Relaxed surfaces of Ba3TiHf2S9 (P63/mmc)

Miller indices refer to the conventional cell with roughly a = 7.0 Å, c = 17.6 Å. A slab's termination, or an adsorbate's site, needn't be the most stable one. Unless it was free, the lattice is the bulk crystal's, which may come from another functional.

A (10-10) slab (12 Ba, 8 Hf, 36 S and 4 Ti atoms), relaxed in r2SCAN with the first 30 atoms held:
60
Lattice="6.9575 0 0 0 17.3961 0 0 0 28.8986" pbc="T T F"
Ti 3.479 0 11.967
S 0 4.349 11.954
Ba 3.479 4.349 11.967
Ti 3.479 8.698 11.967
S 0 13.047 11.98
Ba 3.479 13.047 11.967
S 1.783 10.089 12.946
S 5.175 10.089 12.946
S 1.783 16.006 12.946
S 5.175 16.006 12.946
S 3.479 1.39 13.925
S 3.479 7.308 13.925
Ba 0 1.479 13.976
Ba 0 7.219 13.976
Hf 0 11.463 13.976
Hf 0 14.631 13.976
S 1.751 4.349 14.986
S 5.207 4.349 14.986
S 1.728 13.047 14.973
S 5.23 13.047 14.973
Hf 3.479 2.765 15.984
Hf 3.479 5.933 15.984
S 0 10.089 16.034
Ba 3.479 10.177 15.984
Ba 3.479 15.917 15.984
S 0 16.006 16.034
S 1.696 1.39 17.013
S 5.262 1.39 17.013
S 1.696 7.308 17.013
S 5.262 7.308 17.013
S 0 1.093 8.053
S 0 7.605 8.053
Ba 3.479 1.523 8.474
Ba 3.479 7.175 8.474
S 1.759 4.349 8.904
S 5.198 4.349 8.904
Hf 0 2.76 9.834
Hf 0 5.938 9.834
S 3.479 10.085 9.985
S 3.479 16.009 9.985
Ba 0 9.8 10.291
Ba 0 16.294 10.291
S 1.778 1.476 11.098
S 5.179 1.476 11.098
S 1.778 7.222 11.098
S 5.179 7.222 11.098
Ba 0 4.349 17.558
Ti 0 8.82 17.842
Ti 0 17.274 17.842
S 3.479 4.349 17.943
S 3.479 13.047 17.891
Ba 0 13.047 18.365
S 1.686 10.011 19.012
S 5.271 10.011 19.012
S 1.686 16.083 19.012
S 5.271 16.083 19.012
Hf 3.479 11.505 19.824
Hf 3.479 14.589 19.824
S 1.856 13.047 20.91
S 5.102 13.047 20.91

A (10-12) slab (18 Ba, 12 Hf, 54 S and 6 Ti atoms), relaxed in r2SCAN with the first 44 atoms held:
90
Lattice="6.9575 0 0 0 21.1624 0 0 0 32.4189" pbc="T T F"
S 1.783 4.304 12.853
S 5.175 4.304 12.853
Hf 3.479 20.321 12.984
S 0 7.287 13.744
Ba 3.479 7.294 13.733
Ba 0 10.797 13.716
S 0 14.328 13.658
Ba 3.479 14.372 13.75
Ba 0 17.875 13.733
S 3.479 17.883 13.722
S 3.479 10.841 13.808
Hf 0 4.848 14.482
S 1.696 20.865 14.613
S 5.262 20.865 14.613
S 0 2.546 15.391
Ba 3.479 2.647 15.401
Hf 0 14.286 16.133
Ti 0 0.288 16.209
S 1.728 5.582 16.204
S 5.23 5.582 16.204
S 1.783 9.168 16.223
S 5.175 9.168 16.223
Ti 3.479 10.869 16.209
S 1.783 12.57 16.196
S 5.175 12.57 16.196
S 1.728 16.156 16.215
S 5.23 16.156 16.215
Hf 0 7.453 16.286
Ba 3.479 19.091 17.018
S 0 19.192 17.027
S 1.696 0.873 17.806
S 5.262 0.873 17.806
Hf 0 16.89 17.937
S 3.479 10.897 18.611
Ba 0 3.863 18.686
S 3.479 3.855 18.697
Ba 3.479 7.366 18.669
Ba 0 10.941 18.703
Ba 3.479 14.444 18.686
S 0 14.452 18.675
S 0 7.41 18.761
Hf 3.479 1.417 19.435
S 1.783 17.434 19.566
S 5.175 17.434 19.566
S 1.592 7.606 7.963
S 5.366 7.606 7.963
S 3.479 10.639 8.778
Ba 0 10.212 8.985
Hf 3.479 8.179 9.256
S 3.479 5.275 9.942
Ba 0 6.388 10.349
Hf 3.479 10.81 11.236
S 1.624 12.531 11.205
S 5.333 12.531 11.205
S 1.698 15.935 11.171
S 5.26 15.935 11.171
S 1.833 8.851 11.304
S 5.124 8.851 11.304
Hf 3.479 17.606 11.345
S 1.77 19.501 11.328
S 5.187 19.501 11.328
Ti 0 14.24 11.427
Ti 3.479 3.754 11.53
S 3.479 1.432 11.688
Ba 0 0.906 12.192
Ba 0 20.718 20.139
S 3.479 20.266 20.766
Ti 3.479 17.949 20.906
S 1.706 5.769 21.027
S 5.251 5.769 21.027
S 1.721 2.155 21.146
S 5.236 2.155 21.146
S 1.685 9.232 21.117
S 5.273 9.232 21.117
Hf 3.479 11.044 21.11
S 1.81 12.89 21.162
S 5.148 12.89 21.162
Ti 0 7.577 21.337
Hf 3.479 4.03 21.404
Ba 0 15.297 22.27
S 3.479 16.377 22.471
Ba 0 4.195 23.147
Ba 3.479 7.516 23.168
Hf 3.479 13.498 23.28
Ba 0 11.423 23.48
S 0 7.379 23.624
S 3.479 10.966 23.639
S 3.479 4.33 23.783
S 1.601 14.008 24.557
S 5.356 14.008 24.557

A (11-23) slab (24 Ba, 16 Hf, 72 S and 8 Ti atoms), relaxed in r2SCAN with the first 57 atoms held:
120
Lattice="12.0508 0 0 6.0254 20.2865 0 0 0 29.2294" pbc="T T F"
S 7.984 6.862 12.334
Ba 8.034 13.649 12.35
S 7.005 17.027 12.297
S 6.039 0.15 12.365
Ba 12.051 0.15 12.365
S 7.005 3.604 12.358
S 13.03 3.56 12.433
Ba 14.059 6.938 12.38
S 9.045 10.288 12.375
S 15.07 10.299 12.355
S 14.009 13.725 12.395
S 13.03 16.982 12.372
Hf 10.042 8.04 13.041
Ti 12.051 14.918 13.111
Hf 8.034 1.509 13.18
Ba 4.017 2.611 13.841
S 5.046 5.989 13.789
S 11.072 12.853 13.85
S 10.093 16.11 13.826
S 15.057 19.548 13.847
S 10.093 2.687 13.887
S 11.072 5.944 13.863
Ba 6.025 9.399 13.856
S 12.038 9.399 13.856
S 5.046 12.808 13.924
Ba 16.068 16.186 13.872
S 9.032 19.536 13.866
Hf 8.034 17.289 14.533
Ti 12.051 3.88 14.602
Hf 10.042 10.757 14.671
S 0.979 1.815 15.341
S 1.958 5.072 15.318
S 9.045 8.51 15.338
Ba 14.059 11.86 15.333
S 13.03 15.238 15.28
S 6.039 18.647 15.348
Ba 12.051 18.647 15.348
S 7.005 1.77 15.416
Ba 8.034 5.148 15.363
S 3.019 8.498 15.358
S 7.984 11.936 15.378
S 7.005 15.193 15.355
Hf 4.017 6.25 16.025
Ti 6.025 13.128 16.094
Hf 8.034 20.005 16.163
Ba 10.042 0.822 16.824
S 5.046 4.155 16.846
S 11.072 4.199 16.772
S 6.012 7.609 16.84
Ba 12.051 7.609 16.84
S 5.046 11.063 16.833
S 16.118 14.32 16.809
S 15.057 17.746 16.849
S 9.032 17.758 16.83
S 4.067 0.898 16.87
S 11.072 11.018 16.907
Ba 10.042 14.396 16.855
S 3.181 2.225 7.981
Hf 1.646 0.561 8.745
S 7.002 18.57 8.877
S 12.704 18.676 9.346
S 12.043 2.143 9.373
S 7.188 5.059 9.427
S 14.945 11.74 9.372
S 7.979 15.396 9.54
Ba 6.062 1.912 9.734
Ba 13.965 15.61 9.79
Ti 6.304 16.621 10.189
Hf 4.198 9.915 10.323
Hf 2.195 3.043 10.352
S 4.712 7.573 10.503
S 4.896 14.662 10.568
S 16.116 17.833 10.698
S 9.007 1.086 10.82
S 2.79 0.724 10.918
S 4.08 4.31 10.878
S 11.357 7.683 10.946
S 6.052 11.198 10.942
S 11.155 14.483 10.942
Ba 10.152 17.672 11.01
Ba 9.907 4.559 11.147
Ba 12.089 11.144 11.237
Ti 6.221 5.689 11.298
Hf 14.08 19.104 11.301
Hf 4.031 12.7 11.65
Hf 14.005 15.354 17.63
Ti 5.925 2.227 17.766
Hf 3.977 8.94 17.923
Ba 5.964 16.685 18.052
Ba 7.959 10.289 18.178
S 6.953 13.535 18.241
S 6.75 20.27 18.242
S 7.964 3.49 18.265
S 9.127 6.974 18.271
S 3.118 6.625 18.403
Ba 1.89 3.12 18.54
S 13.161 13.294 18.489
S 7.098 0.045 18.574
S 13.979 10.129 18.604
S 12.182 16.938 18.574
Hf 10.116 4.43 19.008
Ti 11.702 11.389 19.043
Hf 14.324 18.156 19.074
Ba 6.144 5.995 19.445
Ba 4.099 12.471 19.408
S 10.131 12.765 19.634
Ba 9.976 19.438 19.55
S 12.084 5.943 19.753
S 15.275 15.971 19.762
S 5.091 2.476 19.875
S 10.993 2.468 19.937
S 5.392 9.352 19.856
Hf 10.212 7.226 20.348
S 10.794 9.558 20.366
S 15.983 19.441 20.485
Ti 6.389 19.822 20.475
S 7.376 17.86 20.609
Ba 8.194 1.786 20.87
S 1.871 0.94 21.27
S 8.899 5.376 21.266
